Relaxed structures from a DFT study of N2 adsorbed on Si(100)-(2×1), with one NH2 and one H on each dimer, and every NH2 on the same side of the row

They can include metastable forms and reference structures, such as a clean host or a free molecule. Learned potentials proposed many of the starting structures, and made any amorphous part.

A slab (H28N6Si56), relaxed in r2SCAN+rVV10 with the first 32 atoms held:
90
Lattice="10.8715 0 0 0 10.8715 0 0 0 28" pbc="T T F"
H 0.806 0.806 5.006
H 6.239 0.804 5
H 1.912 1.912 5.006
H 7.35 1.914 5
H 3.524 3.524 5.006
H 8.957 3.522 5
H 4.63 4.63 5.006
H 10.068 4.632 5
H 0.804 6.239 5
H 6.242 6.242 5.006
H 7.348 7.348 5.006
H 1.914 7.35 5
H 3.522 8.957 5
H 8.959 8.959 5.006
H 4.632 10.068 5
H 10.066 10.066 5.006
Si 0 0 5.928
Si 5.436 0 5.928
Si 2.718 2.718 5.928
Si 8.154 2.718 5.928
Si 0 5.436 5.928
Si 5.436 5.436 5.928
Si 2.718 8.154 5.928
Si 8.154 8.154 5.928
Si 4.077 1.359 7.287
Si 9.513 1.359 7.287
Si 1.359 4.077 7.287
Si 6.795 4.077 7.287
Si 4.077 6.795 7.287
Si 9.513 6.795 7.287
Si 1.359 9.513 7.287
Si 6.795 9.513 7.287
Si 8.13 0.024 8.644
Si 5.457 2.696 8.643
Si 10.85 2.741 8.645
Si 8.178 5.413 8.643
Si 2.695 5.458 8.644
Si 0.023 8.13 8.643
Si 5.413 8.178 8.644
Si 2.741 10.851 8.644
Si 1.362 1.362 9.922
Si 4.076 4.076 9.921
Si 6.797 6.797 9.917
Si 9.512 9.512 9.918
Si 6.793 1.36 10.081
Si 9.514 4.078 10.083
Si 1.357 6.793 10.082
Si 4.077 9.514 10.082
Si 2.721 2.719 11.246
Si 5.442 5.434 11.232
Si 8.158 8.152 11.238
Si 0.005 10.867 11.233
Si 8.16 2.712 11.478
Si 0.007 5.428 11.487
Si 2.724 8.146 11.476
Si 5.442 10.867 11.482
Si 9.606 1.294 12.721
Si 4.009 1.428 12.73
Si 1.452 4.015 12.745
Si 6.728 4.148 12.72
Si 4.171 6.731 12.719
Si 9.443 6.864 12.726
Si 6.887 9.45 12.73
Si 1.29 9.579 12.719
Si 2.207 0.502 13.934
Si 4.934 3.227 13.938
Si 7.642 5.945 13.938
Si 10.364 8.662 13.937
Si 0.516 2.231 13.973
Si 3.25 4.962 13.977
Si 5.954 7.675 13.968
Si 8.678 10.393 13.968
H 2.583 0.109 15.33
H 5.332 2.85 15.332
H 8.02 5.564 15.337
H 10.745 8.286 15.336
N 8.377 0.025 15.611
N 0.182 2.7 15.617
N 2.976 5.487 15.615
N 5.633 8.167 15.609
H 7.851 0.882 15.722
H 2.434 6.334 15.73
H 5.151 9.049 15.724
H 10.622 3.604 15.752
H 10.574 2.012 16.186
H 5.19 7.471 16.198
H 7.986 10.191 16.225
H 2.655 4.788 16.273
N 3.142 2.651 17.511
N 3.405 1.629 17.795

A slab (H28N6Si56), relaxed in r2SCAN+rVV10 with the first 32 atoms held:
90
Lattice="10.8715 0 0 0 10.8715 0 0 0 28" pbc="T T F"
H 0.806 0.806 5.006
H 6.239 0.804 5
H 1.912 1.912 5.006
H 7.35 1.914 5
H 3.524 3.524 5.006
H 8.957 3.522 5
H 4.63 4.63 5.006
H 10.068 4.632 5
H 0.804 6.239 5
H 6.242 6.242 5.006
H 7.348 7.348 5.006
H 1.914 7.35 5
H 3.522 8.957 5
H 8.959 8.959 5.006
H 4.632 10.068 5
H 10.066 10.066 5.006
Si 0 0 5.928
Si 5.436 0 5.928
Si 2.718 2.718 5.928
Si 8.154 2.718 5.928
Si 0 5.436 5.928
Si 5.436 5.436 5.928
Si 2.718 8.154 5.928
Si 8.154 8.154 5.928
Si 4.077 1.359 7.287
Si 9.513 1.359 7.287
Si 1.359 4.077 7.287
Si 6.795 4.077 7.287
Si 4.077 6.795 7.287
Si 9.513 6.795 7.287
Si 1.359 9.513 7.287
Si 6.795 9.513 7.287
Si 8.13 0.024 8.643
Si 5.457 2.696 8.643
Si 10.85 2.742 8.645
Si 8.178 5.414 8.643
Si 2.695 5.458 8.644
Si 0.023 8.13 8.643
Si 5.413 8.178 8.644
Si 2.741 10.851 8.644
Si 1.362 1.362 9.922
Si 4.075 4.076 9.921
Si 6.797 6.796 9.918
Si 9.512 9.512 9.917
Si 6.793 1.36 10.081
Si 9.514 4.078 10.083
Si 1.357 6.793 10.082
Si 4.077 9.514 10.082
Si 2.72 2.719 11.247
Si 5.442 5.433 11.232
Si 8.158 8.152 11.239
Si 0.005 10.867 11.231
Si 8.159 2.712 11.478
Si 0.007 5.428 11.487
Si 2.724 8.146 11.476
Si 5.441 10.867 11.482
Si 9.606 1.293 12.719
Si 4.008 1.427 12.73
Si 1.452 4.015 12.747
Si 6.728 4.147 12.722
Si 4.171 6.73 12.719
Si 9.442 6.864 12.726
Si 6.887 9.45 12.73
Si 1.29 9.579 12.719
Si 2.206 0.502 13.934
Si 4.933 3.226 13.939
Si 7.642 5.944 13.938
Si 10.364 8.662 13.936
Si 0.514 2.231 13.973
Si 3.251 4.962 13.977
Si 5.953 7.674 13.968
Si 8.679 10.393 13.967
H 2.583 0.107 15.329
H 5.329 2.849 15.334
H 8.021 5.564 15.337
H 10.745 8.286 15.336
N 8.38 0.026 15.611
N 0.172 2.697 15.616
N 2.98 5.489 15.615
N 5.632 8.166 15.609
H 7.85 0.882 15.721
H 10.615 3.604 15.749
H 2.435 6.333 15.732
H 5.15 9.048 15.724
H 10.556 2.011 16.179
H 5.188 7.47 16.197
H 7.993 10.192 16.226
H 2.666 4.79 16.276
N 3.078 2.643 17.497
N 3.253 1.617 17.828

A slab (H28N6Si56), relaxed in r2SCAN+rVV10 with the first 32 atoms held:
90
Lattice="10.8715 0 0 0 10.8715 0 0 0 28" pbc="T T F"
H 0.806 0.806 5.006
H 6.239 0.804 5
H 1.912 1.912 5.006
H 7.35 1.914 5
H 3.524 3.524 5.006
H 8.957 3.522 5
H 4.63 4.63 5.006
H 10.068 4.632 5
H 0.804 6.239 5
H 6.242 6.242 5.006
H 7.348 7.348 5.006
H 1.914 7.35 5
H 3.522 8.957 5
H 8.959 8.959 5.006
H 4.632 10.068 5
H 10.066 10.066 5.006
Si 0 0 5.928
Si 5.436 0 5.928
Si 2.718 2.718 5.928
Si 8.154 2.718 5.928
Si 0 5.436 5.928
Si 5.436 5.436 5.928
Si 2.718 8.154 5.928
Si 8.154 8.154 5.928
Si 4.077 1.359 7.287
Si 9.513 1.359 7.287
Si 1.359 4.077 7.287
Si 6.795 4.077 7.287
Si 4.077 6.795 7.287
Si 9.513 6.795 7.287
Si 1.359 9.513 7.287
Si 6.795 9.513 7.287
Si 8.131 0.024 8.644
Si 5.458 2.696 8.643
Si 10.849 2.741 8.644
Si 8.176 5.414 8.643
Si 2.695 5.46 8.644
Si 0.022 8.132 8.644
Si 5.412 8.177 8.644
Si 2.74 10.849 8.643
Si 1.359 1.359 9.921
Si 4.077 4.079 9.918
Si 6.795 6.795 9.919
Si 9.514 9.514 9.921
Si 6.794 1.36 10.081
Si 9.512 4.077 10.081
Si 1.358 6.796 10.082
Si 4.075 9.512 10.082
Si 2.721 2.718 11.236
Si 5.44 5.433 11.237
Si 8.156 8.152 11.236
Si 0.005 10.868 11.241
Si 8.159 2.712 11.48
Si 0.005 5.43 11.481
Si 2.723 8.147 11.483
Si 5.441 10.865 11.478
Si 9.605 1.296 12.729
Si 4.009 1.429 12.719
Si 1.452 4.015 12.729
Si 6.726 4.145 12.725
Si 4.169 6.729 12.729
Si 9.441 6.863 12.723
Si 6.885 9.449 12.727
Si 1.291 9.579 12.732
Si 2.211 0.512 13.934
Si 4.928 3.222 13.934
Si 7.643 5.944 13.939
Si 10.357 8.66 13.937
Si 0.522 2.24 13.969
Si 3.242 4.953 13.972
Si 5.955 7.674 13.969
Si 8.673 10.392 13.969
H 2.601 0.15 15.334
H 5.307 2.841 15.333
H 8.024 5.566 15.338
H 10.72 8.276 15.338
N 8.367 0.013 15.613
N 0.217 2.735 15.613
N 2.944 5.441 15.615
N 5.639 8.172 15.612
H 7.868 0.886 15.731
H 10.586 3.605 15.731
H 5.134 9.043 15.718
H 2.507 6.342 15.756
H 10.679 2.034 16.219
H 2.505 4.755 16.217
H 5.216 7.473 16.21
H 7.949 10.184 16.215
N 2.251 8.506 17.098
N 1.969 9.247 17.85

A slab (H28N6Si56), relaxed in r2SCAN+rVV10 with the first 32 atoms held:
90
Lattice="10.8715 0 0 0 10.8715 0 0 0 28" pbc="T T F"
H 0.806 0.806 5.006
H 6.239 0.804 5
H 1.912 1.912 5.006
H 7.35 1.914 5
H 3.524 3.524 5.006
H 8.957 3.522 5
H 4.63 4.63 5.006
H 10.068 4.632 5
H 0.804 6.239 5
H 6.242 6.242 5.006
H 7.348 7.348 5.006
H 1.914 7.35 5
H 3.522 8.957 5
H 8.959 8.959 5.006
H 4.632 10.068 5
H 10.066 10.066 5.006
Si 0 0 5.928
Si 5.436 0 5.928
Si 2.718 2.718 5.928
Si 8.154 2.718 5.928
Si 0 5.436 5.928
Si 5.436 5.436 5.928
Si 2.718 8.154 5.928
Si 8.154 8.154 5.928
Si 4.077 1.359 7.287
Si 9.513 1.359 7.287
Si 1.359 4.077 7.287
Si 6.795 4.077 7.287
Si 4.077 6.795 7.287
Si 9.513 6.795 7.287
Si 1.359 9.513 7.287
Si 6.795 9.513 7.287
Si 8.13 0.025 8.644
Si 5.458 2.696 8.643
Si 10.848 2.741 8.644
Si 8.176 5.414 8.643
Si 2.696 5.459 8.644
Si 0.023 8.132 8.643
Si 5.413 8.177 8.644
Si 2.74 10.849 8.643
Si 1.359 1.36 9.919
Si 4.078 4.078 9.921
Si 6.795 6.795 9.921
Si 9.514 9.514 9.918
Si 6.794 1.36 10.082
Si 9.511 4.076 10.082
Si 1.359 6.795 10.081
Si 4.077 9.513 10.081
Si 2.72 2.716 11.237
Si 5.441 5.432 11.241
Si 8.157 8.154 11.235
Si 0.005 10.869 11.237
Si 8.159 2.712 11.483
Si 0.005 5.429 11.478
Si 2.724 8.148 11.48
Si 5.441 10.866 11.48
Si 9.605 1.294 12.728
Si 4.006 1.427 12.723
Si 1.45 4.014 12.728
Si 6.727 4.144 12.732
Si 4.169 6.732 12.729
Si 9.445 6.865 12.718
Si 6.888 9.451 12.728
Si 1.291 9.581 12.725
Si 2.208 0.508 13.938
Si 4.922 3.224 13.937
Si 7.647 5.949 13.934
Si 10.364 8.658 13.934
Si 0.52 2.238 13.969
Si 3.239 4.957 13.969
Si 5.958 7.676 13.969
Si 8.678 10.389 13.972
H 2.59 0.13 15.338
H 5.287 2.841 15.338
H 8.037 5.587 15.334
H 10.743 8.277 15.333
N 8.38 0.007 15.615
N 0.205 2.735 15.612
N 2.933 5.449 15.614
N 5.654 8.171 15.613
H 10.573 3.606 15.72
H 2.432 6.321 15.732
H 5.153 9.043 15.73
H 7.945 0.909 15.755
H 10.654 2.036 16.211
H 2.519 4.748 16.216
H 5.242 7.471 16.218
H 7.94 10.193 16.217
N 7.716 3.074 17.098
N 7.477 3.829 17.85
